Relaxed structures from a DFT study of InCl3 adsorbed on bare Ru(0001)

They can include metastable forms and reference structures, such as a clean host or a free molecule. Learned potentials proposed many of the starting structures, and made any amorphous part.

A slab (Cl3InRu64), relaxed in r2SCAN+rVV10 with the first 32 atoms held:
68
Lattice="10.788 0 0 -5.394 9.3427 0 0 0 27" pbc="T T F"
Ru 0 1.557 5
Ru 2.697 1.557 5
Ru 5.394 1.557 5
Ru 8.091 1.557 5
Ru -1.349 3.893 5
Ru 1.349 3.893 5
Ru 4.045 3.893 5
Ru 6.743 3.893 5
Ru -2.697 6.229 5
Ru 0 6.229 5
Ru 2.697 6.229 5
Ru 5.394 6.229 5
Ru -4.045 8.564 5
Ru -1.349 8.564 5
Ru 1.349 8.564 5
Ru 4.045 8.564 5
Ru 1.349 0.779 7.126
Ru 4.045 0.779 7.126
Ru 6.743 0.779 7.126
Ru 9.44 0.779 7.126
Ru 0 3.114 7.126
Ru 2.697 3.114 7.126
Ru 5.394 3.114 7.126
Ru 8.091 3.114 7.126
Ru -1.349 5.45 7.126
Ru 1.349 5.45 7.126
Ru 4.045 5.45 7.126
Ru 6.743 5.45 7.126
Ru -2.697 7.786 7.126
Ru 0 7.786 7.126
Ru 2.697 7.786 7.126
Ru 5.394 7.786 7.126
Ru 5.397 1.545 9.236
Ru 0.007 1.561 9.249
Ru 2.71 1.554 9.239
Ru 1.347 3.892 9.239
Ru 4.048 3.893 9.239
Ru 6.763 3.895 9.241
Ru -2.693 6.222 9.248
Ru 0.009 6.223 9.248
Ru 2.702 6.233 9.249
Ru -4.044 8.56 9.245
Ru -1.343 8.565 9.242
Ru 8.094 1.56 9.251
Ru -1.341 3.881 9.256
Ru 5.403 6.221 9.253
Ru 1.367 8.562 9.253
Ru 4.047 8.553 9.254
Ru 1.344 0.786 11.304
Ru 4.067 0.79 11.3
Ru 6.732 0.79 11.289
Ru 9.445 0.777 11.31
Ru 0.019 3.136 11.291
Ru 2.669 3.135 11.296
Ru 5.439 3.13 11.295
Ru 8.078 3.108 11.289
Ru -1.345 5.446 11.31
Ru 1.384 5.439 11.291
Ru 4.038 5.43 11.296
Ru 6.723 5.418 11.29
Ru -2.669 7.771 11.294
Ru 0.005 7.783 11.309
Ru 2.681 7.763 11.296
Ru 5.383 7.785 11.307
Cl -1.371 7.005 13.231
Cl 5.385 9.339 13.228
In 4.07 2.465 13.537
Cl 4.036 2.408 15.854

A slab (Cl3InRu64), relaxed in r2SCAN+rVV10 with the first 32 atoms held:
68
Lattice="10.788 0 0 -5.394 9.3427 0 0 0 27" pbc="T T F"
Ru 0 1.557 5
Ru 2.697 1.557 5
Ru 5.394 1.557 5
Ru 8.091 1.557 5
Ru -1.349 3.893 5
Ru 1.349 3.893 5
Ru 4.045 3.893 5
Ru 6.743 3.893 5
Ru -2.697 6.229 5
Ru 0 6.229 5
Ru 2.697 6.229 5
Ru 5.394 6.229 5
Ru -4.045 8.564 5
Ru -1.349 8.564 5
Ru 1.349 8.564 5
Ru 4.045 8.564 5
Ru 1.349 0.779 7.126
Ru 4.045 0.779 7.126
Ru 6.743 0.779 7.126
Ru 9.44 0.779 7.126
Ru 0 3.114 7.126
Ru 2.697 3.114 7.126
Ru 5.394 3.114 7.126
Ru 8.091 3.114 7.126
Ru -1.349 5.45 7.126
Ru 1.349 5.45 7.126
Ru 4.045 5.45 7.126
Ru 6.743 5.45 7.126
Ru -2.697 7.786 7.126
Ru 0 7.786 7.126
Ru 2.697 7.786 7.126
Ru 5.394 7.786 7.126
Ru 0 1.55 9.243
Ru 8.097 1.56 9.245
Ru 1.36 3.893 9.228
Ru -2.687 6.22 9.247
Ru 2.696 6.23 9.249
Ru 5.399 6.217 9.237
Ru -4.037 8.563 9.234
Ru -1.343 8.556 9.248
Ru 1.356 8.559 9.242
Ru 4.046 8.562 9.241
Ru 2.708 1.56 9.257
Ru 5.403 1.56 9.251
Ru -1.349 3.888 9.255
Ru 4.06 3.881 9.255
Ru 6.75 3.884 9.256
Ru 0.007 6.221 9.259
Ru 1.361 0.749 11.287
Ru 4.058 0.763 11.303
Ru 6.742 0.776 11.311
Ru 9.419 0.788 11.296
Ru 0.007 3.109 11.319
Ru 2.691 3.124 11.312
Ru 5.417 3.15 11.296
Ru 8.095 3.12 11.293
Ru 1.357 5.437 11.307
Ru -1.386 5.45 11.283
Ru 4.075 5.466 11.283
Ru 6.745 5.452 11.294
Ru 5.403 7.741 11.295
Ru -2.731 7.769 11.292
Ru -0.004 7.794 11.303
Ru 2.741 7.788 11.292
Cl 1.366 3.927 13.243
Cl -0.001 9.329 13.231
In 5.342 9.28 13.536
Cl 5.338 9.322 15.854

A slab (Cl3InRu64), relaxed in r2SCAN+rVV10 with the first 32 atoms held:
68
Lattice="10.788 0 0 -5.394 9.3427 0 0 0 27" pbc="T T F"
Ru 0 1.557 5
Ru 2.697 1.557 5
Ru 5.394 1.557 5
Ru 8.091 1.557 5
Ru -1.349 3.893 5
Ru 1.349 3.893 5
Ru 4.045 3.893 5
Ru 6.743 3.893 5
Ru -2.697 6.229 5
Ru 0 6.229 5
Ru 2.697 6.229 5
Ru 5.394 6.229 5
Ru -4.045 8.564 5
Ru -1.349 8.564 5
Ru 1.349 8.564 5
Ru 4.045 8.564 5
Ru 1.349 0.779 7.126
Ru 4.045 0.779 7.126
Ru 6.743 0.779 7.126
Ru 9.44 0.779 7.126
Ru 0 3.114 7.126
Ru 2.697 3.114 7.126
Ru 5.394 3.114 7.126
Ru 8.091 3.114 7.126
Ru -1.349 5.45 7.126
Ru 1.349 5.45 7.126
Ru 4.045 5.45 7.126
Ru 6.743 5.45 7.126
Ru -2.697 7.786 7.126
Ru 0 7.786 7.126
Ru 2.697 7.786 7.126
Ru 5.394 7.786 7.126
Ru 0.003 1.548 9.236
Ru 2.71 1.554 9.223
Ru 8.101 1.553 9.243
Ru -1.34 3.889 9.236
Ru 1.362 3.896 9.249
Ru 6.742 3.885 9.244
Ru -2.687 6.224 9.241
Ru -4.042 8.564 9.246
Ru 4.045 8.556 9.244
Ru 5.398 1.549 9.252
Ru 4.053 3.896 9.257
Ru 0.007 6.23 9.251
Ru 2.711 6.223 9.254
Ru 5.392 6.221 9.252
Ru -1.328 8.563 9.26
Ru 1.357 8.55 9.251
Ru 9.432 0.748 11.295
Ru 1.358 0.809 11.304
Ru 4.053 0.781 11.311
Ru 6.765 0.78 11.295
Ru -0.001 3.141 11.291
Ru 2.703 3.113 11.318
Ru 5.425 3.115 11.284
Ru 8.067 3.119 11.295
Ru -1.316 5.421 11.29
Ru 4.022 5.439 11.296
Ru 6.748 5.449 11.301
Ru 1.348 5.463 11.296
Ru -2.694 7.753 11.289
Ru 0.029 7.775 11.293
Ru 2.685 7.781 11.3
Ru 5.397 7.777 11.306
Cl 2.741 1.541 13.242
Cl -4.028 7.017 13.229
In 9.376 2.309 13.536
Cl -1.314 2.304 15.852

A slab (Cl3InRu64), relaxed in r2SCAN+rVV10 with the first 32 atoms held:
68
Lattice="10.788 0 0 -5.394 9.3427 0 0 0 27" pbc="T T F"
Ru 0 1.557 5
Ru 2.697 1.557 5
Ru 5.394 1.557 5
Ru 8.091 1.557 5
Ru -1.349 3.893 5
Ru 1.349 3.893 5
Ru 4.045 3.893 5
Ru 6.743 3.893 5
Ru -2.697 6.229 5
Ru 0 6.229 5
Ru 2.697 6.229 5
Ru 5.394 6.229 5
Ru -4.045 8.564 5
Ru -1.349 8.564 5
Ru 1.349 8.564 5
Ru 4.045 8.564 5
Ru 1.349 0.779 7.126
Ru 4.045 0.779 7.126
Ru 6.743 0.779 7.126
Ru 9.44 0.779 7.126
Ru 0 3.114 7.126
Ru 2.697 3.114 7.126
Ru 5.394 3.114 7.126
Ru 8.091 3.114 7.126
Ru -1.349 5.45 7.126
Ru 1.349 5.45 7.126
Ru 4.045 5.45 7.126
Ru 6.743 5.45 7.126
Ru -2.697 7.786 7.126
Ru 0 7.786 7.126
Ru 2.697 7.786 7.126
Ru 5.394 7.786 7.126
Ru 0.012 1.554 9.244
Ru 2.7 1.56 9.236
Ru 5.399 1.552 9.236
Ru 8.097 1.553 9.244
Ru 1.357 3.898 9.245
Ru 4.05 3.888 9.243
Ru 6.752 3.897 9.243
Ru -4.041 8.557 9.223
Ru -1.341 8.552 9.248
Ru -1.339 3.897 9.251
Ru -2.681 6.221 9.256
Ru 0.008 6.221 9.255
Ru 2.696 6.229 9.252
Ru 5.398 6.228 9.252
Ru 4.045 8.546 9.26
Ru 1.361 8.556 9.251
Ru 1.375 0.758 11.303
Ru 4.083 0.77 11.293
Ru 6.706 0.759 11.292
Ru 9.42 0.792 11.288
Ru -0.001 3.115 11.304
Ru 2.686 3.137 11.299
Ru 5.422 3.131 11.29
Ru 8.098 3.111 11.306
Ru 4.042 5.429 11.297
Ru 6.738 5.424 11.284
Ru -1.331 5.476 11.294
Ru 1.358 5.463 11.3
Ru -2.697 7.782 11.318
Ru 0.016 7.785 11.296
Ru 2.679 7.765 11.295
Ru 5.398 7.777 11.309
Cl 9.439 2.317 13.23
Cl -4.074 8.537 13.241
In 4.071 2.411 13.537
Cl 4.018 2.321 15.853

A slab (Cl3InRu64), relaxed in rev-vdW-DF2 with the first 32 atoms held:
68
Lattice="10.8452 0 0 -5.4226 9.3922 0 0 0 27.1431" pbc="T T F"
Ru 0 1.565 5.026
Ru 2.711 1.565 5.026
Ru 5.423 1.565 5.026
Ru 8.134 1.565 5.026
Ru -1.356 3.914 5.026
Ru 1.356 3.914 5.026
Ru 4.066 3.914 5.026
Ru 6.779 3.914 5.026
Ru -2.711 6.262 5.026
Ru 0 6.262 5.026
Ru 2.711 6.262 5.026
Ru 5.423 6.262 5.026
Ru -4.066 8.609 5.026
Ru -1.356 8.609 5.026
Ru 1.356 8.609 5.026
Ru 4.066 8.609 5.026
Ru 1.356 0.783 7.164
Ru 4.066 0.783 7.164
Ru 6.779 0.783 7.164
Ru 9.49 0.783 7.164
Ru 0 3.131 7.164
Ru 2.711 3.131 7.164
Ru 5.423 3.131 7.164
Ru 8.134 3.131 7.164
Ru -1.356 5.479 7.164
Ru 1.356 5.479 7.164
Ru 4.066 5.479 7.164
Ru 6.779 5.479 7.164
Ru -2.711 7.827 7.164
Ru 0 7.827 7.164
Ru 2.711 7.827 7.164
Ru 5.423 7.827 7.164
Ru 0.006 1.57 9.296
Ru 2.723 1.562 9.288
Ru 5.426 1.554 9.285
Ru 8.135 1.568 9.299
Ru -1.348 3.902 9.303
Ru 1.353 3.913 9.287
Ru 4.069 3.914 9.287
Ru 6.797 3.916 9.29
Ru -2.709 6.255 9.296
Ru 0.009 6.256 9.296
Ru 2.715 6.266 9.296
Ru 5.431 6.255 9.3
Ru -4.066 8.606 9.293
Ru -1.352 8.611 9.291
Ru 1.372 8.608 9.301
Ru 4.067 8.598 9.301
Ru 1.353 0.791 11.365
Ru 4.087 0.792 11.361
Ru 6.771 0.792 11.351
Ru 9.492 0.783 11.371
Ru 5.464 3.147 11.357
Ru 8.124 3.125 11.35
Ru 0.015 3.155 11.353
Ru 2.684 3.152 11.357
Ru 6.756 5.449 11.352
Ru -1.352 5.473 11.37
Ru 1.392 5.468 11.353
Ru 4.06 5.463 11.356
Ru -2.686 7.813 11.357
Ru 0.007 7.826 11.369
Ru 2.692 7.804 11.357
Ru 5.412 7.824 11.367
Cl -1.375 7.043 13.288
Cl 5.417 9.387 13.285
In 4.089 2.458 13.624
Cl 4.051 2.391 15.964

A slab (Cl3InRu64), relaxed in vdW-DF2 with the first 32 atoms held:
68
Lattice="11.1785 0 0 -5.5893 9.6809 0 0 0 27.9774" pbc="T T F"
Ru 0 1.613 5.181
Ru 2.795 1.613 5.181
Ru 5.589 1.613 5.181
Ru 8.384 1.613 5.181
Ru -1.398 4.034 5.181
Ru 1.398 4.034 5.181
Ru 4.191 4.034 5.181
Ru 6.987 4.034 5.181
Ru -2.795 6.455 5.181
Ru 0 6.455 5.181
Ru 2.795 6.455 5.181
Ru 5.589 6.455 5.181
Ru -4.191 8.874 5.181
Ru -1.398 8.874 5.181
Ru 1.398 8.874 5.181
Ru 4.191 8.874 5.181
Ru 1.398 0.807 7.384
Ru 4.191 0.807 7.384
Ru 6.987 0.807 7.384
Ru 9.782 0.807 7.384
Ru 0 3.227 7.384
Ru 2.795 3.227 7.384
Ru 5.589 3.227 7.384
Ru 8.384 3.227 7.384
Ru -1.398 5.647 7.384
Ru 1.398 5.647 7.384
Ru 4.191 5.647 7.384
Ru 6.987 5.647 7.384
Ru -2.795 8.068 7.384
Ru 0 8.068 7.384
Ru 2.795 8.068 7.384
Ru 5.589 8.068 7.384
Ru 0.005 1.62 9.581
Ru 2.806 1.611 9.578
Ru 5.592 1.604 9.571
Ru 8.387 1.616 9.587
Ru -1.39 4.025 9.592
Ru 1.395 4.032 9.573
Ru 4.194 4.033 9.573
Ru 7.004 4.036 9.578
Ru -2.793 6.447 9.581
Ru 0.009 6.448 9.581
Ru 5.597 6.45 9.586
Ru 2.798 6.459 9.578
Ru -4.191 8.87 9.582
Ru -1.394 8.877 9.578
Ru 1.413 8.872 9.588
Ru 4.192 8.863 9.587
Ru 1.398 0.819 11.705
Ru 4.214 0.812 11.709
Ru 6.981 0.817 11.694
Ru 9.777 0.811 11.716
Ru 5.639 3.247 11.711
Ru 8.373 3.219 11.696
Ru 0.016 3.254 11.697
Ru 2.762 3.256 11.711
Ru -1.393 5.634 11.715
Ru 1.438 5.636 11.695
Ru 4.185 5.633 11.698
Ru 6.96 5.617 11.695
Ru 2.773 8.042 11.7
Ru -2.772 8.053 11.699
Ru 0.014 8.07 11.713
Ru 5.579 8.057 11.712
Cl -1.427 7.259 13.744
Cl 5.586 9.672 13.74
In 4.206 2.523 14.058
Cl 4.203 2.48 16.46
